Relaxed structures from a DFT study of Y on Al's site at the 1/2⟨110⟩ edge dislocation in Al (Fm-3m)

They can include metastable forms and reference structures, such as a clean host or a free molecule. Learned potentials proposed many of the starting structures, and made any amorphous part.

The defect in the dipole's cell (Al743Y), relaxed in PBEsol with the first 496 atoms held:
744
Lattice="44.2214 0 0 0.0733 27.8419 2.4589 0 0 9.8355" pbc="T T T"
Al 5.705 1.381 0.748
Al 17.616 1.38 0.744
Al 8.663 1.494 0.717
Al 11.652 1.538 0.703
Al 14.649 1.497 0.713
Al 29.39 0.795 0.841
Al 26.454 0.918 0.82
Al 23.516 1.069 0.798
Al 2.763 1.239 0.775
Al 20.571 1.227 0.774
Al 29.549 7.71 0.784
Al 32.38 7.662 0.786
Al 35.214 7.672 0.785
Al 38.047 7.735 0.78
Al 26.724 7.805 0.781
Al 40.875 7.838 0.775
Al 23.913 7.932 0.781
Al 43.688 7.966 0.775
Al 2.254 8.104 0.787
Al 21.132 8.079 0.795
Al 18.395 8.247 0.841
Al 4.997 8.258 0.827
Al 7.69 8.405 0.917
Al 15.707 8.394 0.939
Al 10.361 8.413 1.019
Al 13.035 8.398 1.031
Al 7.086 3.719 1.524
Al 16.238 3.718 1.517
Al 10.112 3.793 1.476
Al 13.195 3.79 1.47
Al 33.798 3.027 1.644
Al 27.994 3.139 1.628
Al 30.898 3.052 1.641
Al 39.597 3.172 1.621
Al 25.085 3.265 1.61
Al 42.499 3.298 1.605
Al 1.188 3.435 1.587
Al 22.164 3.411 1.589
Al 4.118 3.578 1.564
Al 19.221 3.568 1.561
Al 30.992 10.008 1.591
Al 28.193 10.083 1.593
Al 25.406 10.202 1.598
Al 0.751 10.38 1.605
Al 22.637 10.352 1.61
Al 3.505 10.539 1.625
Al 19.889 10.521 1.634
Al 25.61 17.272 1.602
Al 22.864 17.443 1.628
Al 20.097 17.596 1.641
Al 6.101 17.719 1.649
Al 17.312 17.719 1.646
Al 8.904 17.8 1.65
Al 11.71 17.828 1.65
Al 14.514 17.8 1.649
Al 6.241 10.697 1.658
Al 17.155 10.689 1.668
Al 8.977 10.79 1.696
Al 11.7 10.8 1.716
Al 14.421 10.78 1.704
Al 11.655 6.036 2.095
Al 8.524 6.027 2.199
Al 14.783 6.018 2.173
Al 5.454 5.922 2.335
Al 17.883 5.912 2.322
Al 32.364 5.342 2.441
Al 29.497 5.393 2.436
Al 35.23 5.352 2.439
Al 38.097 5.42 2.431
Al 26.625 5.492 2.425
Al 40.967 5.527 2.42
Al 23.745 5.62 2.411
Al 43.842 5.652 2.407
Al 2.512 5.784 2.388
Al 20.845 5.761 2.386
Al 26.855 12.482 2.41
Al 24.095 12.63 2.425
Al 21.346 12.799 2.448
Al 24.37 19.717 2.442
Al 22.008 26.727 2.445
Al 4.394 26.88 2.424
Al 19.069 26.879 2.423
Al 7.321 27.003 2.404
Al 16.133 27.007 2.401
Al 4.802 12.976 2.467
Al 18.598 12.964 2.473
Al 7.563 13.094 2.491
Al 10.326 13.146 2.512
Al 13.083 13.143 2.515
Al 15.841 13.085 2.497
Al 21.592 19.866 2.459
Al 18.784 19.995 2.46
Al 7.463 20.091 2.46
Al 10.297 20.148 2.455
Al 13.13 20.15 2.454
Al 15.961 20.096 2.456
Al 27.911 26.417 2.5
Al 24.955 26.569 2.469
Al 22.045 1.147 3.245
Al 1.297 1.166 3.244
Al 4.233 1.311 3.221
Al 19.095 1.305 3.219
Al 7.181 1.444 3.191
Al 16.135 1.446 3.186
Al 10.153 1.526 3.166
Al 13.155 1.528 3.164
Al 30.964 7.679 3.245
Al 33.797 7.66 3.245
Al 36.631 7.697 3.241
Al 28.135 7.753 3.241
Al 39.463 7.782 3.236
Al 25.316 7.866 3.239
Al 42.284 7.9 3.233
Al 0.865 8.034 3.237
Al 22.517 8.003 3.244
Al 25.527 14.91 3.235
Al 27.922 0.852 3.29
Al 24.986 0.992 3.268
Al 3.632 8.179 3.261
Al 19.757 8.16 3.271
Al 6.349 8.34 3.325
Al 17.047 8.333 3.343
Al 22.78 15.08 3.26
Al 20.027 15.244 3.281
Al 6.145 15.385 3.292
Al 17.263 15.379 3.293
Al 8.927 15.467 3.3
Al 11.709 15.494 3.305
Al 14.488 15.464 3.302
Al 26.151 21.96 3.344
Al 23.22 22.108 3.301
Al 20.329 22.245 3.282
Al 5.983 22.359 3.272
Al 8.851 22.444 3.263
Al 14.583 22.448 3.261
Al 17.453 22.364 3.269
Al 11.717 22.477 3.258
Al 9.027 8.428 3.433
Al 11.697 8.394 3.499
Al 14.37 8.41 3.452
Al 11.652 3.796 3.923
Al 2.65 3.506 4.036
Al 20.697 3.488 4.035
Al 17.735 3.647 4
Al 5.596 3.651 4.005
Al 8.59 3.769 3.958
Al 14.726 3.768 3.95
Al 32.348 3.03 4.102
Al 35.247 3.042 4.1
Al 29.447 3.089 4.094
Al 26.541 3.199 4.078
Al 41.047 3.233 4.072
Al 23.627 3.337 4.059
Al 43.952 3.366 4.055
Al 29.592 10.04 4.051
Al 26.798 10.138 4.054
Al 24.019 10.274 4.062
Al 21.261 10.434 4.079
Al 2.13 10.458 4.072
Al 4.874 10.62 4.099
Al 18.521 10.609 4.109
Al 15.787 10.747 4.146
Al 7.609 10.757 4.136
Al 24.239 17.359 4.075
Al 21.483 17.522 4.095
Al 18.706 17.662 4.103
Al 7.502 17.765 4.108
Al 10.307 17.821 4.109
Al 13.113 17.821 4.108
Al 15.914 17.766 4.107
Al 24.828 24.307 4.126
Al 21.895 24.46 4.102
Al 4.472 24.598 4.084
Al 18.979 24.6 4.082
Al 7.372 24.71 4.068
Al 16.072 24.715 4.065
Al 10.271 24.779 4.057
Al 13.17 24.782 4.056
Al 10.341 10.801 4.169
Al 13.059 10.794 4.173
Al 10.096 6.039 4.586
Al 13.213 6.032 4.57
Al 6.968 5.985 4.738
Al 16.353 5.978 4.715
Al 19.376 5.836 4.822
Al 3.973 5.853 4.828
Al 11.724 27.094 4.846
Al 33.797 5.339 4.899
Al 28.062 5.438 4.89
Al 30.931 5.361 4.898
Al 36.663 5.38 4.894
Al 39.532 5.47 4.885
Al 25.187 5.554 4.878
Al 42.403 5.588 4.873
Al 1.063 5.718 4.858
Al 22.299 5.689 4.859
Al 28.239 12.423 4.863
Al 25.473 12.552 4.875
Al 22.72 12.714 4.894
Al 3.424 12.899 4.914
Al 19.973 12.884 4.919
Al 6.181 13.042 4.938
Al 17.221 13.032 4.944
Al 25.742 19.634 4.881
Al 22.986 19.793 4.912
Al 20.191 19.933 4.919
Al 6.047 20.046 4.921
Al 17.374 20.05 4.917
Al 8.88 20.126 4.916
Al 14.546 20.129 4.914
Al 11.713 20.156 4.913
Al 26.432 26.49 4.943
Al 23.481 26.648 4.915
Al 2.931 26.811 4.892
Al 20.538 26.804 4.893
Al 5.857 26.946 4.872
Al 17.601 26.947 4.871
Al 8.787 27.05 4.854
Al 14.664 27.054 4.852
Al 8.945 13.128 4.961
Al 14.462 13.121 4.967
Al 11.705 13.151 4.976
Al 8.663 1.494 5.635
Al 11.652 1.538 5.621
Al 14.649 1.497 5.631
Al 26.454 0.919 5.738
Al 23.516 1.069 5.716
Al 2.763 1.239 5.692
Al 20.571 1.227 5.692
Al 5.705 1.381 5.666
Al 17.616 1.38 5.662
Al 29.549 7.71 5.702
Al 32.38 7.662 5.704
Al 35.214 7.672 5.702
Al 38.047 7.735 5.698
Al 26.724 7.805 5.698
Al 40.875 7.838 5.693
Al 23.913 7.932 5.698
Al 43.688 7.966 5.693
Al 2.254 8.104 5.704
Al 21.132 8.079 5.712
Al 4.997 8.258 5.745
Al 26.903 14.833 5.681
Al 24.154 14.994 5.707
Al 21.405 15.164 5.73
Al 4.758 15.325 5.746
Al 18.647 15.317 5.747
Al 21.772 22.178 5.749
Al 18.89 22.308 5.734
Al 7.418 22.407 5.726
Al 16.018 22.412 5.723
Al 10.284 22.468 5.719
Al 13.15 22.47 5.718
Al 29.39 0.795 5.759
Al 18.395 8.247 5.759
Al 7.69 8.405 5.835
Al 7.536 15.433 5.756
Al 15.876 15.428 5.757
Al 10.318 15.488 5.762
Al 13.099 15.486 5.763
Al 24.678 22.036 5.776
Al 10.361 8.413 5.937
Al 13.035 8.397 5.948
Al 15.707 8.394 5.856
Al 7.086 3.719 6.442
Al 16.238 3.718 6.435
Al 10.112 3.792 6.393
Al 13.195 3.789 6.388
Al 27.994 3.139 6.546
Al 39.597 3.172 6.539
Al 25.085 3.265 6.528
Al 42.499 3.298 6.522
Al 1.188 3.435 6.505
Al 22.164 3.411 6.507
Al 4.118 3.578 6.481
Al 19.221 3.568 6.479
Al 30.992 10.008 6.509
Al 28.193 10.083 6.511
Al 25.406 10.202 6.516
Al 0.751 10.38 6.522
Al 22.637 10.352 6.528
Al 3.505 10.539 6.543
Al 25.61 17.272 6.52
Al 22.864 17.443 6.545
Al 20.435 24.532 6.55
Al 5.922 24.658 6.534
Al 17.525 24.662 6.532
Al 8.822 24.752 6.52
Al 11.72 24.79 6.514
Al 14.621 24.756 6.518
Al 33.798 3.027 6.561
Al 30.898 3.052 6.558
Al 19.889 10.521 6.552
Al 6.241 10.697 6.576
Al 17.155 10.689 6.586
Al 8.977 10.79 6.614
Al 11.7 10.8 6.634
Al 14.421 10.78 6.622
Al 20.097 17.596 6.559
Al 6.101 17.719 6.567
Al 17.312 17.719 6.564
Al 8.904 17.8 6.567
Al 11.71 17.828 6.567
Al 14.514 17.8 6.566
Al 26.307 24.227 6.601
Al 23.359 24.385 6.572
Al 11.655 6.036 7.013
Al 8.525 6.027 7.116
Al 14.782 6.018 7.09
Al 17.883 5.912 7.24
Al 38.097 5.42 7.349
Al 26.625 5.492 7.343
Al 40.967 5.527 7.338
Al 23.745 5.62 7.328
Al 43.842 5.652 7.325
Al 2.512 5.784 7.306
Al 20.845 5.761 7.304
Al 5.454 5.922 7.253
Al 26.855 12.481 7.327
Al 24.095 12.63 7.343
Al 4.394 26.88 7.342
Al 19.069 26.879 7.341
Al 7.321 27.003 7.321
Al 16.133 27.007 7.319
Al 10.255 27.081 7.307
Al 13.195 27.084 7.307
Al 32.364 5.342 7.358
Al 29.497 5.393 7.354
Al 35.23 5.352 7.356
Al 21.346 12.799 7.365
Al 4.802 12.976 7.385
Al 18.598 12.964 7.391
Al 7.563 13.094 7.408
Al 10.326 13.146 7.43
Al 13.083 13.143 7.433
Al 15.841 13.085 7.415
Al 24.37 19.717 7.36
Al 21.592 19.866 7.376
Al 18.784 19.995 7.377
Al 7.463 20.091 7.377
Al 10.297 20.148 7.373
Al 13.13 20.15 7.372
Al 15.961 20.096 7.374
Al 27.911 26.417 7.418
Al 24.955 26.569 7.387
Al 22.008 26.727 7.363
Al 4.233 1.311 8.139
Al 19.095 1.305 8.136
Al 7.181 1.444 8.108
Al 16.135 1.446 8.104
Al 10.153 1.526 8.083
Al 13.154 1.528 8.081
Al 27.922 0.852 8.207
Al 24.986 0.992 8.185
Al 22.045 1.147 8.163
Al 1.297 1.166 8.161
Al 30.964 7.68 8.162
Al 33.797 7.66 8.162
Al 36.631 7.697 8.159
Al 28.135 7.753 8.158
Al 39.463 7.782 8.153
Al 25.316 7.866 8.156
Al 42.284 7.9 8.15
Al 0.865 8.034 8.155
Al 22.518 8.003 8.161
Al 3.632 8.179 8.178
Al 19.757 8.159 8.188
Al 6.349 8.34 8.242
Al 25.527 14.91 8.153
Al 22.78 15.08 8.178
Al 20.027 15.244 8.198
Al 6.145 15.385 8.21
Al 17.263 15.379 8.211
Al 8.927 15.467 8.218
Al 11.709 15.494 8.223
Al 14.488 15.464 8.22
Al 23.22 22.108 8.219
Al 20.329 22.245 8.2
Al 5.983 22.359 8.19
Al 8.851 22.444 8.18
Al 14.583 22.448 8.178
Al 17.453 22.364 8.187
Al 11.717 22.477 8.176
Al 17.047 8.334 8.26
Al 26.151 21.96 8.262
Al 9.026 8.428 8.35
Al 11.697 8.394 8.416
Al 14.37 8.41 8.369
Al 11.652 3.796 8.841
Al 17.735 3.647 8.917
Al 5.597 3.651 8.922
Al 8.59 3.769 8.875
Al 14.726 3.768 8.867
Al 32.348 3.03 9.02
Al 35.247 3.042 9.017
Al 29.447 3.089 9.011
Al 26.541 3.199 8.996
Al 41.047 3.233 8.989
Al 23.627 3.337 8.976
Al 43.952 3.366 8.972
Al 2.649 3.506 8.953
Al 20.697 3.488 8.953
Al 29.592 10.04 8.968
Al 26.798 10.138 8.971
Al 24.019 10.274 8.979
Al 21.261 10.434 8.996
Al 2.13 10.458 8.99
Al 4.874 10.62 9.017
Al 18.522 10.609 9.026
Al 24.239 17.359 8.993
Al 21.483 17.522 9.012
Al 18.706 17.662 9.021
Al 7.502 17.765 9.025
Al 10.307 17.821 9.026
Al 13.113 17.821 9.025
Al 15.914 17.766 9.024
Al 24.828 24.307 9.044
Al 21.895 24.46 9.019
Al 4.472 24.598 9.001
Al 18.979 24.6 8.999
Al 7.372 24.71 8.985
Al 16.072 24.715 8.983
Al 10.271 24.779 8.975
Al 13.17 24.782 8.974
Al 15.787 10.747 9.063
Al 7.609 10.757 9.053
Al 10.341 10.801 9.086
Al 13.059 10.794 9.09
Al 10.095 6.039 9.503
Al 13.213 6.032 9.488
Al 16.352 5.978 9.631
Al 19.376 5.836 9.739
Al 3.973 5.853 9.745
Al 6.968 5.985 9.654
Al 33.797 5.339 9.816
Al 28.062 5.438 9.807
Al 30.931 5.361 9.815
Al 36.663 5.38 9.811
Al 39.532 5.47 9.802
Al 25.187 5.554 9.795
Al 42.403 5.588 9.79
Al 1.063 5.718 9.775
Al 22.299 5.689 9.777
Al 28.239 12.423 9.78
Al 25.473 12.552 9.792
Al 22.72 12.714 9.812
Al 3.424 12.899 9.832
Al 19.973 12.884 9.837
Al 25.742 19.634 9.798
Al 22.986 19.793 9.829
Al 20.191 19.933 9.836
Al 6.047 20.046 9.838
Al 17.374 20.05 9.834
Al 8.88 20.126 9.833
Al 14.546 20.129 9.831
Al 11.713 20.156 9.83
Al 23.481 26.648 9.833
Al 2.931 26.811 9.81
Al 20.538 26.804 9.81
Al 5.857 26.946 9.79
Al 17.601 26.948 9.788
Al 8.787 27.05 9.771
Al 11.724 27.094 9.764
Al 14.664 27.054 9.77
Al 6.181 13.042 9.855
Al 17.221 13.032 9.861
Al 8.945 13.128 9.878
Al 14.462 13.122 9.884
Al 11.705 13.151 9.893
Al 26.432 26.49 9.86
Al 26.903 14.833 10.599
Al 24.154 14.994 10.624
Al 21.405 15.164 10.648
Al 7.418 22.407 10.643
Al 16.018 22.412 10.64
Al 10.284 22.468 10.636
Al 13.15 22.47 10.635
Al 4.758 15.325 10.664
Al 18.647 15.317 10.664
Al 7.536 15.433 10.673
Al 15.876 15.428 10.674
Al 10.318 15.488 10.68
Al 13.099 15.486 10.681
Al 24.677 22.036 10.693
Al 21.772 22.178 10.667
Al 18.89 22.308 10.651
Al 17.525 24.662 11.449
Al 8.822 24.751 11.437
Al 11.72 24.79 11.431
Al 14.621 24.756 11.435
Al 26.307 24.227 11.519
Al 23.359 24.385 11.489
Al 20.435 24.532 11.468
Al 5.922 24.658 11.452
Al 10.255 27.081 12.225
Al 13.195 27.084 12.224
Al 38.203 0.829 0.84
Al 41.134 0.958 0.819
Al 44.056 1.092 0.796
Al 32.316 0.736 0.853
Al 35.26 0.756 0.852
Al 31.064 17.024 1.533
Al 33.769 16.975 1.513
Al 36.51 17.034 1.513
Al 39.292 17.115 1.55
Al 36.698 3.078 1.634
Al 33.798 9.988 1.59
Al 36.603 10.022 1.591
Al 39.402 10.108 1.591
Al 42.196 10.23 1.594
Al 28.335 17.104 1.565
Al 42.041 17.239 1.605
Al 0.554 17.441 1.638
Al 3.321 17.596 1.645
Al 35.008 19.347 2.187
Al 32.406 19.413 2.198
Al 29.755 19.408 2.279
Y 37.826 19.622 2.291
Al 32.405 12.321 2.392
Al 35.188 12.335 2.391
Al 29.626 12.373 2.398
Al 37.967 12.408 2.397
Al 40.744 12.505 2.408
Al 43.514 12.646 2.425
Al 2.05 12.814 2.443
Al 27.089 19.543 2.389
Al 40.671 19.501 2.417
Al 1.467 26.737 2.446
Al 43.323 19.712 2.453
Al 1.855 19.867 2.468
Al 4.646 19.994 2.464
Al 30.864 26.316 2.535
Al 33.849 26.304 2.542
Al 36.842 26.365 2.529
Al 39.833 26.467 2.5
Al 42.757 26.586 2.468
Al 31.033 14.675 3.188
Al 33.789 14.654 3.183
Al 36.556 14.714 3.192
Al 28.278 14.764 3.209
Al 39.326 14.794 3.216
Al 42.091 14.915 3.245
Al 33.784 0.74 3.312
Al 30.854 0.752 3.307
Al 36.732 0.79 3.299
Al 39.666 0.893 3.291
Al 42.6 1.028 3.272
Al 0.624 15.081 3.264
Al 3.378 15.25 3.281
Al 0.238 22.11 3.309
Al 3.12 22.246 3.287
Al 41.574 21.978 3.361
Al 35.586 21.73 3.474
Al 29.195 21.822 3.463
Al 32.32 21.779 3.59
Al 38.566 22.062 3.605
Al 32.393 9.989 4.048
Al 35.199 9.997 4.048
Al 38.004 10.059 4.048
Al 32.422 16.996 3.983
Al 35.152 17.017 3.975
Al 29.7 17.05 4.006
Al 37.898 17.088 4.007
Al 26.971 17.181 4.044
Al 38.147 3.122 4.087
Al 40.803 10.163 4.051
Al 43.588 10.299 4.056
Al 40.646 17.196 4.058
Al 43.401 17.35 4.086
Al 1.934 17.521 4.101
Al 4.71 17.663 4.107
Al 42.879 24.331 4.133
Al 1.57 24.465 4.107
Al 30.796 24.041 4.217
Al 33.888 24.001 4.217
Al 27.793 24.147 4.161
Al 36.866 24.123 4.243
Al 39.987 24.246 4.187
Al 31.101 19.4 4.681
Al 33.766 19.386 4.653
Al 36.578 12.354 4.849
Al 36.444 19.374 4.833
Al 28.434 19.458 4.799
Al 31.013 12.339 4.855
Al 33.794 12.316 4.851
Al 39.357 12.437 4.858
Al 42.133 12.566 4.875
Al 0.674 12.728 4.892
Al 39.209 19.555 4.87
Al 41.938 19.631 4.897
Al 0.454 19.793 4.92
Al 3.241 19.933 4.929
Al 44.233 26.67 4.919
Al 32.371 26.279 4.989
Al 35.335 26.33 4.994
Al 29.388 26.354 4.978
Al 38.343 26.401 4.97
Al 41.317 26.548 4.96
Al 32.411 14.66 5.643
Al 35.169 14.663 5.641
Al 41.132 0.953 5.738
Al 44.059 1.095 5.718
Al 29.654 14.713 5.658
Al 37.94 14.718 5.653
Al 40.709 14.837 5.684
Al 43.468 14.999 5.714
Al 2.001 15.17 5.733
Al 4.55 22.306 5.741
Al 32.316 0.737 5.774
Al 35.261 0.753 5.766
Al 38.201 0.836 5.753
Al 27.649 21.884 5.847
Al 43.017 22.051 5.798
Al 1.677 22.179 5.754
Al 40.121 21.954 5.89
Al 30.753 21.785 6
Al 33.903 21.772 5.986
Al 36.938 21.848 6.006
Al 31.071 17.024 6.449
Al 33.79 17.007 6.437
Al 36.521 17.008 6.442
Al 33.798 9.986 6.507
Al 36.602 10.024 6.508
Al 39.404 10.107 6.509
Al 42.197 10.227 6.511
Al 28.341 17.107 6.485
Al 39.269 17.12 6.467
Al 42.021 17.271 6.525
Al 36.698 3.077 6.553
Al 0.546 17.445 6.553
Al 3.314 17.597 6.564
Al 38.439 24.139 6.642
Al 41.421 24.272 6.634
Al 0.11 24.397 6.58
Al 3.021 24.535 6.554
Al 32.333 24.021 6.675
Al 29.287 24.079 6.652
Al 35.369 24.077 6.696
Al 32.448 19.424 7.103
Al 29.779 19.408 7.198
Al 35.115 19.4 7.156
Al 37.823 19.435 7.229
Al 32.404 12.321 7.311
Al 35.187 12.33 7.31
Al 29.624 12.373 7.317
Al 37.967 12.39 7.313
Al 40.745 12.497 7.327
Al 43.517 12.642 7.339
Al 27.095 19.544 7.305
Al 40.551 19.558 7.293
Al 2.052 12.811 7.361
Al 43.278 19.723 7.369
Al 1.834 19.866 7.385
Al 4.641 19.993 7.383
Al 30.875 26.31 7.443
Al 36.853 26.368 7.427
Al 39.822 26.457 7.427
Al 42.772 26.598 7.403
Al 1.471 26.739 7.366
Al 33.847 26.305 7.457
Al 31.036 14.68 8.106
Al 33.794 14.66 8.099
Al 36.556 14.684 8.105
Al 28.278 14.765 8.128
Al 39.32 14.773 8.121
Al 33.79 0.733 8.23
Al 30.849 0.76 8.228
Al 36.734 0.783 8.22
Al 39.666 0.889 8.205
Al 42.595 1.021 8.185
Al 42.088 14.907 8.156
Al 0.621 15.082 8.18
Al 3.378 15.251 8.198
Al 0.231 22.111 8.231
Al 3.112 22.245 8.205
Al 38.549 21.876 8.319
Al 41.514 21.957 8.316
Al 29.191 21.817 8.382
Al 35.32 21.836 8.434
Al 32.311 21.788 8.484
Al 32.431 17.013 8.893
Al 35.154 17.024 8.891
Al 29.708 17.053 8.925
Al 37.887 17.064 8.905
Al 40.65 17.164 8.941
Al 38.148 3.119 9.007
Al 32.395 9.989 8.966
Al 35.2 9.996 8.966
Al 38.005 10.056 8.967
Al 40.802 10.163 8.969
Al 43.588 10.299 8.974
Al 26.973 17.181 8.958
Al 43.396 17.351 8.995
Al 1.927 17.525 9.02
Al 4.709 17.663 9.023
Al 1.566 24.465 9.024
Al 30.803 24.043 9.128
Al 27.793 24.146 9.082
Al 36.921 24.118 9.078
Al 39.905 24.173 9.112
Al 42.862 24.308 9.067
Al 33.827 24.064 9.153
Al 31.096 19.404 9.605
Al 33.746 19.422 9.555
Al 39.228 19.432 9.617
Al 36.434 19.461 9.571
Al 28.43 19.455 9.713
Al 31.014 12.338 9.771
Al 33.796 12.319 9.767
Al 36.578 12.353 9.771
Al 39.356 12.443 9.78
Al 42.132 12.566 9.792
Al 0.673 12.725 9.807
Al 41.937 19.616 9.794
Al 0.451 19.795 9.842
Al 3.24 19.933 9.841
Al 44.226 26.661 9.839
Al 32.349 26.304 9.921
Al 35.36 26.318 9.904
Al 29.387 26.356 9.892
Al 38.338 26.404 9.885
Al 41.29 26.517 9.865
Al 29.658 14.716 10.573
Al 32.415 14.656 10.553
Al 35.174 14.663 10.56
Al 37.94 14.739 10.571
Al 40.706 14.837 10.604
Al 43.465 14.989 10.624
Al 1.997 15.171 10.648
Al 36.871 21.984 10.734
Al 42.983 22.025 10.715
Al 1.673 22.181 10.674
Al 4.551 22.306 10.655
Al 39.904 21.846 10.848
Al 27.652 21.881 10.769
Al 30.764 21.79 10.916
Al 33.824 21.804 10.961
Al 41.38 24.223 11.523
Al 0.108 24.39 11.496
Al 3.02 24.535 11.47
Al 32.318 24.041 11.619
Al 29.291 24.08 11.563
Al 35.357 24.082 11.604
Al 38.414 24.185 11.58
